Relaxed point defects in MgZn3O4 (Pmc21)

Each is one defect in a periodic cell, named by the atoms that it adds and removes. Nearby atoms may have rearranged, and its site needn't be the most stable one. Unless it was free, the lattice is the bulk crystal's, which may come from another functional.

One O vacancy (Mg24O95Zn72, charge +2), relaxed in r2SCAN+rVV10:
191
Lattice="0 0 -10.3342 9.7194 0 -5.1671 0 -22.3957 0" pbc="T T T"
O 6.48 -20.556 -13.543
O 8.104 -17.758 -13.538
O 6.489 -14.915 -13.506
O 8.08 -12.109 -13.503
O 6.477 -9.327 -13.515
O 9.693 -9.327 -13.515
O 8.076 -6.523 -13.55
O 6.474 -3.725 -13.543
O 8.101 -0.94 -13.535
Mg 8.102 -21.471 -12.925
Zn 6.475 -18.708 -12.927
Zn 4.874 -15.89 -12.901
Zn 8.066 -15.94 -12.915
Zn 6.429 -13.065 -12.885
Zn 4.865 -10.226 -12.885
Zn 8.072 -10.233 -12.871
Zn 6.47 -7.437 -12.916
Zn 9.678 -7.386 -12.917
Zn 8.095 -4.641 -12.944
Mg 6.479 -1.861 -12.936
Zn 9.366 -13.27 -12.755
O 8.104 -21.462 -10.95
O 1.619 -4.664 -10.96
O 4.86 -4.662 -10.968
O 8.1 -4.667 -10.965
O 3.242 -1.847 -10.965
O 6.482 -1.848 -10.964
O 1.622 -21.459 -10.947
O 4.862 -21.461 -10.948
O 3.243 -18.667 -10.943
O 6.489 -18.67 -10.949
O 1.615 -15.863 -10.927
O 4.869 -15.86 -10.93
O 8.105 -15.849 -10.946
O 3.251 -13.073 -10.892
O 6.499 -13.061 -10.918
O 4.858 -10.268 -10.916
O 8.1 -10.267 -10.91
O 1.617 -10.25 -10.893
O 3.242 -7.457 -10.938
O 6.487 -7.469 -10.948
Zn 1.617 -12.129 -10.711
Zn 4.869 -17.755 -10.351
Zn 4.875 -6.504 -10.352
Zn 3.242 -3.711 -10.361
Zn 6.478 -3.712 -10.356
Mg 3.243 -20.542 -10.346
Mg 6.483 -20.545 -10.348
Zn 1.619 -17.758 -10.339
Zn 8.104 -17.747 -10.34
Zn 3.241 -14.977 -10.334
Zn 6.484 -14.946 -10.317
Zn 4.883 -12.122 -10.323
Zn 8.09 -12.107 -10.272
Zn 3.259 -9.297 -10.33
Zn 6.475 -9.307 -10.317
Zn 9.686 -9.303 -10.273
Zn 1.618 -6.505 -10.339
Zn 8.102 -6.51 -10.34
Mg 1.621 -0.939 -10.343
Mg 4.862 -0.939 -10.343
Mg 8.103 -0.94 -10.343
O 0.004 -20.555 -8.374
O 3.241 -20.553 -8.373
O 6.482 -20.556 -8.376
O 4.86 -17.753 -8.372
O 1.625 -17.736 -8.36
O 8.094 -17.728 -8.364
O 0.003 -14.949 -8.353
O 3.22 -14.948 -8.352
O 1.613 -6.552 -8.363
O 4.877 -6.526 -8.381
O 8.1 -6.534 -8.373
O 0.001 -3.731 -8.378
O 3.238 -3.734 -8.38
O 6.485 -3.724 -8.377
O 1.622 -0.937 -8.367
O 4.86 -0.939 -8.368
O 8.103 -0.936 -8.368
O 6.456 -14.913 -8.342
O 9.707 -14.937 -8.317
O 4.871 -12.113 -8.342
O 8.109 -12.108 -8.314
O 3.257 -9.328 -8.349
O 6.483 -9.33 -8.348
O 9.712 -9.315 -8.318
Mg 1.622 -21.471 -7.753
Mg 4.861 -21.471 -7.756
Mg 8.104 -21.469 -7.757
Zn 0.011 -18.707 -7.759
Zn 3.242 -18.706 -7.752
Zn 6.484 -18.707 -7.761
Zn 3.27 -7.387 -7.753
Zn 6.486 -7.439 -7.751
Zn 1.618 -4.652 -7.773
Zn 4.867 -4.642 -7.778
Zn 8.105 -4.649 -7.78
Mg 0.002 -1.865 -7.77
Mg 3.24 -1.867 -7.771
Mg 6.483 -1.86 -7.769
Zn 1.611 -15.914 -7.714
Zn 4.876 -15.935 -7.748
Zn 8.069 -15.89 -7.738
Zn 6.523 -13.065 -7.719
Zn 9.685 -13.09 -7.737
Zn 4.882 -10.234 -7.715
Zn 8.094 -10.228 -7.71
Zn 3.582 -13.272 -7.59
Zn 1.615 -9.824 -7.573
O 1.623 -21.459 -5.778
O 4.859 -21.461 -5.782
O 8.101 -21.461 -5.782
O 0.001 -18.668 -5.779
O 3.242 -18.664 -5.774
O 6.477 -18.67 -5.782
O 1.616 -15.859 -5.753
O 8.079 -15.863 -5.766
O 4.847 -15.848 -5.779
O 6.46 -13.064 -5.751
O 4.854 -10.267 -5.752
O 0.003 -7.481 -5.785
O 3.232 -7.479 -5.789
O 6.476 -7.469 -5.784
O 9.718 -7.461 -5.768
O 1.62 -4.672 -5.797
O 4.857 -4.671 -5.801
O 8.095 -4.659 -5.8
O 0.003 -1.85 -5.798
O 3.241 -1.85 -5.799
O 6.48 -1.848 -5.797
O 0.009 -13.064 -5.728
O 3.23 -13.062 -5.729
O 9.703 -13.076 -5.721
O 1.615 -10.275 -5.722
O 8.094 -10.271 -5.742
Mg 0.001 -20.542 -5.178
Mg 3.243 -20.54 -5.177
Mg 6.48 -20.545 -5.181
Zn 1.619 -17.758 -5.166
Zn 8.1 -17.757 -5.183
Zn 4.865 -17.744 -5.176
Zn 9.704 -14.982 -5.167
Zn 6.476 -9.307 -5.151
Zn 9.694 -9.301 -5.162
Zn 1.617 -6.514 -5.173
Zn 4.859 -6.516 -5.18
Zn 8.089 -6.503 -5.186
Zn 0.002 -3.714 -5.193
Zn 3.24 -3.714 -5.194
Zn 6.473 -3.712 -5.188
Zn 9.716 -3.712 -5.192
Mg 1.622 -0.939 -5.175
Mg 4.859 -0.939 -5.176
Mg 8.1 -0.94 -5.175
Zn 0.001 -14.98 -5.108
Zn 3.232 -14.979 -5.113
Zn 6.467 -14.947 -5.147
Zn 1.618 -12.131 -5.092
Zn 4.874 -12.106 -5.109
Zn 8.073 -12.124 -5.148
Zn 3.266 -9.303 -5.116
O 0.001 -20.544 -3.205
O 3.242 -20.544 -3.204
O 1.623 -17.732 -3.192
O 4.866 -17.726 -3.197
O 3.24 -14.936 -3.153
O 4.845 -12.108 -3.15
O 3.242 -9.317 -3.158
O 1.619 -6.534 -3.205
O 4.858 -6.534 -3.21
O 0.003 -3.725 -3.213
O 3.235 -3.727 -3.213
O 1.621 -0.932 -3.2
O 4.859 -0.936 -3.201
O 1.612 -12.12 -3.099
Mg 1.621 -21.463 -2.588
Mg 4.859 -21.469 -2.588
Zn 0 -18.689 -2.594
Zn 3.246 -18.691 -2.588
Zn 1.614 -15.899 -2.563
Zn 3.263 -13.087 -2.576
Zn 1.617 -10.196 -2.576
Zn 0 -7.414 -2.571
Zn 3.242 -7.416 -2.575
Zn 4.854 -4.65 -2.612
Zn 1.617 -4.649 -2.605
Mg 0.003 -1.862 -2.602
Mg 3.239 -1.863 -2.602
O 0.001 -18.671 -0.614
O 0.002 -1.848 -0.63
Mg 0.001 -20.544 -0.013

One Mg vacancy (Mg23O96Zn72, charge -2), relaxed in r2SCAN+rVV10:
191
Lattice="0 0 -10.3342 9.7194 0 -5.1671 0 -22.3957 0" pbc="T T T"
Zn 9.715 -9.332 -15.466
O 9.707 -20.52 -13.552
O 9.714 -3.758 -13.553
O 8.082 -0.937 -13.553
O 6.483 -20.537 -13.536
O 8.087 -17.712 -13.509
O 6.472 -14.924 -13.489
O 9.716 -14.924 -13.496
O 8.092 -12.133 -13.49
O 6.472 -9.348 -13.491
O 9.714 -9.344 -13.492
O 8.095 -6.56 -13.527
O 6.47 -3.733 -13.544
Zn 8.095 -4.661 -12.951
Mg 9.712 -1.875 -12.971
Mg 8.11 -21.476 -12.943
Zn 6.475 -18.689 -12.91
Zn 9.716 -18.68 -12.93
Zn 4.852 -15.878 -12.892
Zn 8.094 -15.867 -12.886
Zn 6.47 -13.062 -12.882
Zn 9.713 -13.063 -12.883
Zn 4.85 -10.262 -12.878
Zn 8.095 -10.26 -12.879
Zn 6.473 -7.453 -12.906
Zn 9.712 -7.454 -12.896
Mg 6.462 -1.861 -12.938
O 1.626 -21.19 -11.081
O 3.407 -1.942 -11.085
O 4.889 -21.441 -10.952
O 8.105 -21.446 -10.969
O 1.622 -4.707 -10.961
O 4.872 -4.703 -10.952
O 8.081 -4.687 -10.969
O 9.644 -1.898 -10.974
O 6.494 -1.838 -10.968
O 6.495 -18.66 -10.93
O 3.278 -18.634 -10.925
O 9.712 -18.641 -10.948
O 1.62 -15.87 -10.915
O 4.866 -15.843 -10.919
O 8.097 -15.843 -10.912
O 3.232 -13.073 -10.91
O 6.475 -13.061 -10.909
O 9.715 -13.064 -10.91
O 1.616 -10.277 -10.903
O 4.855 -10.278 -10.906
O 8.097 -10.275 -10.905
O 3.242 -7.491 -10.935
O 6.481 -7.495 -10.934
O 9.716 -7.481 -10.925
Mg 3.236 -20.553 -10.368
Zn 3.213 -3.661 -10.39
Zn 6.466 -3.696 -10.365
Zn 9.712 -3.724 -10.367
Mg 4.834 -0.94 -10.368
Mg 8.1 -0.928 -10.351
Mg 6.494 -20.537 -10.341
Zn 1.619 -17.781 -10.343
Zn 4.882 -17.727 -10.326
Zn 8.107 -17.729 -10.322
Zn 0.003 -14.952 -10.303
Zn 3.236 -14.95 -10.302
Zn 6.478 -14.93 -10.292
Zn 1.614 -12.141 -10.3
Zn 4.85 -12.14 -10.3
Zn 8.097 -12.136 -10.295
Zn 3.237 -9.331 -10.3
Zn 6.474 -9.336 -10.297
Zn 9.715 -9.325 -10.301
Zn 1.622 -6.529 -10.328
Zn 4.861 -6.528 -10.333
Zn 8.091 -6.519 -10.332
O 3.265 -20.52 -8.386
O 6.487 -20.534 -8.368
O 9.7 -20.535 -8.403
O 1.621 -17.721 -8.358
O 1.616 -6.562 -8.354
O 4.863 -6.562 -8.359
O 8.098 -6.544 -8.359
O 3.249 -3.762 -8.39
O 6.493 -3.73 -8.375
O 4.887 -0.936 -8.385
O 8.101 -0.914 -8.394
O 4.872 -17.714 -8.346
O 8.108 -17.725 -8.343
O 3.238 -14.928 -8.327
O 6.483 -14.925 -8.321
O 1.613 -12.131 -8.326
O 4.853 -12.136 -8.326
O 8.097 -12.134 -8.323
O 6.477 -9.35 -8.325
O 3.234 -9.346 -8.326
O 9.715 -9.342 -8.328
Mg 4.861 -21.475 -7.775
Mg 8.111 -21.469 -7.754
Mg 1.626 -21.437 -7.788
Zn 3.245 -18.682 -7.76
Zn 1.62 -4.654 -7.785
Zn 4.873 -4.662 -7.788
Zn 8.117 -4.641 -7.751
Mg 3.259 -1.878 -7.806
Mg 6.508 -1.858 -7.77
O 1.626 -0.927 -7.815
Zn 6.484 -18.685 -7.743
Zn 1.615 -15.879 -7.73
Zn 4.86 -15.872 -7.721
Zn 8.103 -15.878 -7.719
Zn 3.232 -13.066 -7.717
Zn 6.475 -13.063 -7.715
Zn 9.716 -13.065 -7.713
Zn 1.613 -10.259 -7.708
Zn 4.854 -10.263 -7.713
Zn 8.1 -10.262 -7.71
Zn 3.241 -7.453 -7.735
Zn 6.485 -7.457 -7.739
Zn 9.714 -7.451 -7.733
O 9.566 -1.942 -5.916
O 4.864 -21.447 -5.802
O 8.081 -21.44 -5.785
O 1.625 -21.348 -5.796
O 6.464 -18.659 -5.761
O 3.243 -18.64 -5.779
O 9.681 -18.636 -5.755
O 1.617 -15.856 -5.753
O 3.243 -7.48 -5.762
O 6.482 -7.497 -5.767
O 1.621 -4.688 -5.804
O 4.884 -4.688 -5.807
O 8.095 -4.703 -5.781
O 3.326 -1.9 -5.808
O 6.478 -1.838 -5.8
O 4.856 -15.849 -5.747
O 8.087 -15.842 -5.747
O 3.232 -13.067 -5.745
O 6.472 -13.061 -5.742
O 9.714 -13.073 -5.741
O 1.617 -10.27 -5.736
O 4.852 -10.276 -5.74
O 8.096 -10.279 -5.737
Mg 1.626 -0.931 -5.473
Mg 0 -20.522 -5.19
Mg 3.25 -20.522 -5.191
Mg 6.475 -20.538 -5.174
Zn 1.617 -17.746 -5.157
Zn 8.079 -17.728 -5.153
Zn 1.618 -6.521 -5.163
Zn 4.872 -6.52 -5.171
Zn 8.102 -6.529 -5.168
Zn 3.251 -3.727 -5.203
Zn 6.501 -3.698 -5.201
Mg 4.871 -0.93 -5.185
Mg 8.138 -0.939 -5.202
Zn 4.851 -17.734 -5.15
Zn 0.004 -14.937 -5.133
Zn 3.233 -14.939 -5.135
Zn 6.471 -14.932 -5.126
Zn 1.615 -12.133 -5.133
Zn 4.849 -12.137 -5.133
Zn 8.097 -12.141 -5.128
Zn 3.238 -9.325 -5.132
Zn 6.473 -9.337 -5.129
O 1.624 -0.923 -3.399
O 3.271 -20.535 -3.237
O 1.62 -17.735 -3.177
O 4.855 -17.725 -3.174
O 0.002 -14.927 -3.159
O 3.231 -14.929 -3.16
O 1.613 -12.13 -3.159
O 4.849 -12.134 -3.159
O 3.234 -9.342 -3.159
O 1.616 -6.556 -3.193
O 4.86 -6.542 -3.197
O 0.005 -3.748 -3.233
O 3.228 -3.749 -3.235
O 4.868 -0.916 -3.227
Mg 1.626 -21.502 -2.626
Mg 4.859 -21.47 -2.586
Zn 0.01 -18.72 -2.559
Zn 3.234 -18.72 -2.562
Zn 1.615 -15.889 -2.554
Zn 3.243 -7.447 -2.574
Zn 1.616 -4.652 -2.6
Zn 4.837 -4.639 -2.589
Mg 0.051 -1.839 -2.645
Mg 3.197 -1.839 -2.647
Zn 3.23 -13.067 -2.548
Zn 1.613 -10.257 -2.542
O 0.002 -7.492 -0.596
Mg 0.016 -20.555 -0.032
Zn 0.033 -3.661 -0.049

One Mg vacancy (Mg23O96Zn72, charge -1, atomic moments summing to 0.9 μB), loosely relaxed in r2SCAN+rVV10:
191
Lattice="0 0 -10.3342 9.7194 0 -5.1671 0 -22.3957 0" pbc="T T T"
Zn 9.711 -14.941 -15.488
Zn 9.707 -9.336 -15.476
O 6.496 -20.541 -13.528
O 8.096 -17.72 -13.518
O 6.468 -14.926 -13.51
O 9.708 -14.924 -13.513
O 8.086 -12.129 -13.504
O 6.466 -9.34 -13.502
O 9.707 -9.335 -13.502
O 8.097 -6.547 -13.527
O 6.481 -3.729 -13.526
O 8.101 -0.941 -13.532
Mg 4.875 -21.46 -12.911
Mg 8.121 -21.468 -12.924
Zn 6.481 -18.681 -12.912
Zn 8.087 -15.866 -12.904
Zn 6.466 -13.066 -12.898
Zn 9.703 -13.064 -12.894
Zn 4.846 -10.266 -12.891
Zn 8.088 -10.262 -12.891
Zn 6.48 -7.461 -12.907
Zn 9.716 -7.457 -12.899
Zn 8.106 -4.664 -12.939
Mg 6.479 -1.861 -12.921
Mg 9.717 -1.877 -12.922
O 1.63 -21.253 -11.067
O 3.399 -1.969 -11.076
O 8.085 -4.683 -10.957
O 4.89 -21.457 -10.94
O 8.106 -21.452 -10.95
O 6.489 -18.663 -10.932
O 3.262 -18.649 -10.932
O 9.713 -18.646 -10.945
O 1.609 -15.862 -10.935
O 4.853 -15.85 -10.936
O 8.087 -15.847 -10.93
O 3.228 -13.067 -10.926
O 6.467 -13.059 -10.924
O 9.707 -13.061 -10.922
O 1.61 -10.269 -10.917
O 4.849 -10.272 -10.918
O 8.089 -10.267 -10.918
O 3.243 -7.48 -10.935
O 6.476 -7.479 -10.932
O 9.717 -7.474 -10.927
O 1.632 -4.697 -10.943
O 4.867 -4.687 -10.942
O 9.64 -1.899 -10.932
O 6.476 -1.847 -10.948
Mg 3.253 -20.547 -10.352
Zn 3.235 -3.703 -10.36
Mg 6.493 -20.529 -10.333
Zn 1.622 -17.753 -10.342
Zn 4.873 -17.727 -10.337
Zn 8.104 -17.724 -10.33
Zn 3.227 -14.942 -10.322
Zn 6.468 -14.931 -10.314
Zn 9.712 -14.935 -10.319
Zn 1.61 -12.139 -10.315
Zn 4.843 -12.139 -10.309
Zn 8.087 -12.134 -10.31
Zn 3.231 -9.334 -10.31
Zn 6.467 -9.336 -10.308
Zn 9.708 -9.331 -10.311
Zn 1.62 -6.541 -10.325
Zn 4.858 -6.534 -10.324
Zn 8.095 -6.527 -10.329
Zn 6.48 -3.707 -10.346
Zn 9.716 -3.732 -10.342
Mg 4.838 -0.931 -10.34
Mg 8.088 -0.926 -10.329
O 0.001 -20.53 -8.375
O 3.26 -20.53 -8.376
O 6.484 -20.54 -8.361
O 9.704 -20.532 -8.382
O 1.623 -17.724 -8.359
O 4.869 -17.722 -8.356
O 8.105 -17.725 -8.352
O 1.617 -6.548 -8.352
O 4.86 -6.549 -8.353
O 8.097 -6.541 -8.354
O 0.001 -3.744 -8.381
O 3.252 -3.747 -8.376
O 6.492 -3.727 -8.359
O 4.88 -0.942 -8.365
O 8.1 -0.918 -8.366
O 3.229 -14.928 -8.347
O 6.471 -14.927 -8.342
O 9.711 -14.925 -8.345
O 1.605 -12.131 -8.34
O 4.846 -12.134 -8.337
O 8.087 -12.129 -8.338
O 3.228 -9.339 -8.336
O 6.468 -9.34 -8.335
O 9.707 -9.337 -8.337
Mg 4.86 -21.469 -7.758
Mg 1.631 -21.435 -7.754
Zn 0.002 -18.678 -7.758
Zn 3.246 -18.679 -7.757
Zn 1.623 -4.656 -7.77
Zn 4.871 -4.665 -7.769
Zn 8.113 -4.657 -7.755
Mg 6.504 -1.859 -7.754
O 1.633 -0.933 -7.789
Mg 8.107 -21.457 -7.746
Zn 6.484 -18.678 -7.747
Zn 1.607 -15.873 -7.744
Zn 4.849 -15.87 -7.742
Zn 8.09 -15.87 -7.738
Zn 3.225 -13.068 -7.732
Zn 6.469 -13.065 -7.732
Zn 9.704 -13.064 -7.727
Zn 1.606 -10.263 -7.724
Zn 4.847 -10.266 -7.725
Zn 8.089 -10.263 -7.723
Zn 3.239 -7.46 -7.735
Zn 6.482 -7.461 -7.739
Zn 9.718 -7.459 -7.738
Mg 3.266 -1.879 -7.749
O 9.591 -1.96 -5.907
O 4.874 -21.454 -5.784
O 8.089 -21.454 -5.775
O 1.631 -21.35 -5.767
O 6.48 -18.663 -5.767
O 9.703 -18.651 -5.764
O 3.251 -18.644 -5.777
O 1.609 -15.857 -5.768
O 4.85 -15.85 -5.768
O 8.084 -15.85 -5.764
O 3.227 -13.065 -5.759
O 6.465 -13.06 -5.758
O 9.706 -13.064 -5.754
O 1.61 -10.266 -5.751
O 4.849 -10.271 -5.751
O 3.245 -7.473 -5.762
O 6.486 -7.48 -5.766
O 1.623 -4.681 -5.79
O 4.888 -4.685 -5.788
O 8.11 -4.68 -5.773
O 3.341 -1.9 -5.759
O 6.509 -1.848 -5.781
O 8.087 -10.27 -5.75
Mg 1.63 -0.926 -5.459
Mg 0.001 -20.516 -5.172
Mg 3.26 -20.515 -5.174
Mg 6.485 -20.53 -5.167
Zn 1.622 -17.74 -5.167
Zn 4.866 -17.726 -5.167
Zn 8.097 -17.728 -5.163
Zn 3.226 -14.939 -5.154
Zn 1.62 -6.528 -5.161
Zn 4.869 -6.53 -5.162
Zn 8.105 -6.531 -5.166
Zn 3.253 -3.738 -5.183
Zn 6.494 -3.707 -5.179
Mg 4.897 -0.927 -5.162
Mg 8.145 -0.926 -5.172
Zn 6.466 -14.932 -5.148
Zn 1.61 -12.135 -5.147
Zn 4.843 -12.138 -5.143
Zn 8.087 -12.137 -5.142
Zn 3.23 -9.331 -5.144
Zn 6.467 -9.336 -5.14
O 1.634 -0.93 -3.381
O 3.278 -20.536 -3.216
O 1.628 -17.731 -3.188
O 4.865 -17.727 -3.189
O 3.228 -14.929 -3.18
O 1.605 -12.131 -3.173
O 4.845 -12.134 -3.17
O 3.228 -9.34 -3.17
O 1.619 -6.55 -3.188
O 4.862 -6.542 -3.187
O 3.243 -3.752 -3.206
O 0.01 -3.748 -3.201
O 4.881 -0.92 -3.199
Mg 1.631 -21.495 -2.651
Mg 0.053 -1.837 -2.675
Mg 3.211 -1.842 -2.676
Zn 0.012 -18.693 -2.574
Zn 3.244 -18.696 -2.575
Zn 1.609 -15.877 -2.576
Zn 4.847 -15.874 -2.577
Zn 3.224 -13.068 -2.564
Zn 1.607 -10.263 -2.557
Zn 3.243 -7.461 -2.575
Zn 1.627 -4.666 -2.591
Zn 4.859 -4.659 -2.59
O 0.001 -7.481 -0.599
Mg 0.007 -20.548 -0.017
Zn 0.032 -3.699 -0.033

One Zn vacancy (Mg24O96Zn71, charge -2), relaxed in r2SCAN+rVV10:
191
Lattice="0 0 -10.3342 9.7194 0 -5.1671 0 -22.3957 0" pbc="T T T"
O 9.708 -14.973 -13.566
O 6.465 -14.944 -13.561
O 8.066 -12.132 -13.58
O 9.699 -9.304 -13.564
O 6.477 -20.562 -13.481
O 8.094 -17.756 -13.521
O 6.473 -9.318 -13.546
O 8.086 -6.508 -13.519
O 6.471 -3.707 -13.476
O 9.715 -3.709 -13.483
O 8.096 -0.933 -13.461
Zn 6.448 -13.056 -12.957
Zn 8.102 -10.28 -12.964
Mg 4.858 -21.454 -12.855
Mg 8.097 -21.454 -12.856
Zn 6.472 -18.658 -12.898
Zn 9.712 -18.66 -12.89
Zn 8.087 -15.853 -12.946
Zn 6.473 -7.477 -12.917
Zn 9.715 -7.471 -12.939
Zn 4.851 -4.681 -12.898
Zn 8.093 -4.668 -12.892
Mg 6.476 -1.861 -12.856
Mg 9.718 -1.862 -12.862
O 3.38 -13.141 -11.063
O 1.625 -10.046 -11.068
O 1.621 -15.904 -10.965
O 4.865 -15.897 -10.959
O 8.085 -15.877 -10.971
O 6.5 -13.058 -10.99
O 9.693 -13.087 -11.034
O 4.89 -10.243 -10.977
O 8.104 -10.243 -10.992
O 1.621 -21.471 -10.879
O 4.86 -21.472 -10.879
O 8.102 -21.468 -10.881
O 3.241 -18.699 -10.917
O 6.484 -18.698 -10.919
O 9.718 -18.688 -10.912
O 3.266 -7.426 -10.947
O 6.491 -7.444 -10.947
O 1.618 -4.656 -10.913
O 4.866 -4.641 -10.918
O 8.099 -4.642 -10.911
O 3.24 -1.845 -10.889
O 6.481 -1.841 -10.886
Zn 3.212 -14.88 -10.381
Zn 6.463 -14.905 -10.371
Zn 9.714 -14.914 -10.386
Zn 4.825 -12.135 -10.388
Zn 8.118 -12.13 -10.401
Zn 3.234 -9.379 -10.372
Mg 0.001 -20.535 -10.279
Mg 3.241 -20.533 -10.281
Mg 6.481 -20.532 -10.284
Zn 1.62 -17.728 -10.326
Zn 4.862 -17.724 -10.336
Zn 8.097 -17.711 -10.333
Zn 6.492 -9.338 -10.35
Zn 1.617 -6.575 -10.347
Zn 4.873 -6.536 -10.33
Zn 8.11 -6.538 -10.328
Zn 0.001 -3.734 -10.297
Zn 3.239 -3.738 -10.298
Zn 6.479 -3.729 -10.286
Mg 1.62 -0.941 -10.269
Mg 4.859 -0.941 -10.267
Mg 8.1 -0.936 -10.269
O 4.864 -17.759 -8.354
O 8.101 -17.741 -8.354
O 3.251 -14.976 -8.398
O 6.493 -14.937 -8.392
O 4.903 -12.129 -8.407
O 8.118 -12.118 -8.435
O 3.26 -9.305 -8.394
O 6.487 -9.313 -8.378
O 9.711 -9.331 -8.421
O 1.618 -6.518 -8.368
O 4.868 -6.513 -8.355
O 8.11 -6.524 -8.355
O 0 -20.562 -8.31
O 3.241 -20.561 -8.311
O 6.482 -20.563 -8.315
O 1.616 -17.758 -8.346
O 3.239 -3.713 -8.316
O 6.484 -3.71 -8.307
O 1.62 -0.933 -8.293
O 4.859 -0.935 -8.292
O 8.099 -0.934 -8.293
O 1.628 -12.138 -8.211
Zn 0.014 -13.055 -7.89
Zn 3.242 -13.056 -7.888
Zn 1.619 -10.289 -7.882
Zn 4.877 -15.855 -7.782
Zn 1.618 -15.847 -7.778
Zn 8.12 -15.833 -7.76
Zn 6.522 -13.05 -7.785
Zn 4.86 -10.276 -7.796
Zn 8.111 -10.278 -7.783
Zn 3.241 -7.471 -7.767
Mg 1.621 -21.454 -7.688
Mg 4.861 -21.454 -7.688
Mg 8.101 -21.455 -7.688
Zn 3.241 -18.658 -7.724
Zn 6.487 -18.66 -7.732
Zn 9.714 -18.659 -7.723
Zn 6.484 -7.471 -7.75
Zn 1.615 -4.68 -7.737
Zn 4.861 -4.674 -7.728
Zn 8.104 -4.682 -7.725
Mg 3.239 -1.866 -7.694
Mg 6.48 -1.863 -7.689
O 3.271 -13.09 -5.865
O 9.586 -13.141 -5.894
O 1.623 -10.216 -5.86
O 6.48 -18.699 -5.754
O 1.62 -15.88 -5.805
O 4.874 -15.879 -5.806
O 8.095 -15.897 -5.793
O 6.459 -13.057 -5.819
O 4.858 -10.247 -5.823
O 8.073 -10.24 -5.812
O 0 -7.438 -5.799
O 3.236 -7.436 -5.796
O 6.464 -7.442 -5.777
O 9.689 -7.427 -5.777
O 1.618 -4.65 -5.754
O 1.621 -21.464 -5.712
O 4.858 -21.468 -5.713
O 8.1 -21.47 -5.713
O 3.24 -18.684 -5.745
O 4.855 -4.647 -5.747
O 8.09 -4.637 -5.746
O 0.001 -1.838 -5.724
O 3.238 -1.84 -5.723
O 6.476 -1.84 -5.719
Zn 1.622 -12.132 -5.374
Zn 1.617 -17.711 -5.161
Zn 4.87 -17.713 -5.17
Zn 8.102 -17.723 -5.168
Zn 3.247 -14.916 -5.215
Zn 6.497 -14.908 -5.207
Zn 4.841 -12.132 -5.22
Zn 8.14 -12.134 -5.226
Zn 0.017 -9.34 -5.215
Zn 3.229 -9.339 -5.216
Zn 6.468 -9.339 -5.183
Zn 1.616 -6.546 -5.16
Zn 4.845 -6.54 -5.153
Zn 8.086 -6.533 -5.159
Mg -0.001 -20.526 -5.114
Mg 3.241 -20.524 -5.115
Mg 6.479 -20.533 -5.117
Zn 0.004 -3.726 -5.128
Zn 3.234 -3.73 -5.129
Zn 6.471 -3.727 -5.12
Mg 1.62 -0.935 -5.102
Mg 4.856 -0.937 -5.1
Mg 8.099 -0.94 -5.102
O 1.619 -12.128 -3.377
O 3.225 -14.95 -3.251
O 0.006 -14.946 -3.254
O 4.845 -12.121 -3.257
O 3.246 -9.331 -3.254
O 1.615 -17.752 -3.183
O 4.858 -17.742 -3.19
O 1.618 -6.535 -3.188
O 4.851 -6.525 -3.183
O 0.001 -20.56 -3.145
O 3.24 -20.558 -3.146
O 0.002 -3.713 -3.148
O 3.23 -3.716 -3.149
O 1.619 -0.933 -3.126
O 4.854 -0.934 -3.125
Zn 3.24 -18.655 -2.561
Zn 1.613 -15.843 -2.6
Zn 4.834 -15.834 -2.592
Zn 0.057 -13.032 -2.607
Zn 3.181 -13.034 -2.609
Zn 1.618 -10.333 -2.602
Zn 4.845 -10.278 -2.614
Zn 0.007 -7.515 -2.572
Zn 3.233 -7.513 -2.576
Zn 1.615 -4.693 -2.559
Mg 1.621 -21.453 -2.521
Mg 0 -1.866 -2.526
Mg 3.236 -1.869 -2.526
O 0 -18.701 -0.579
O -0.001 -1.842 -0.556
Zn 0.027 -14.884 -0.045
Zn 0.015 -9.381 -0.041
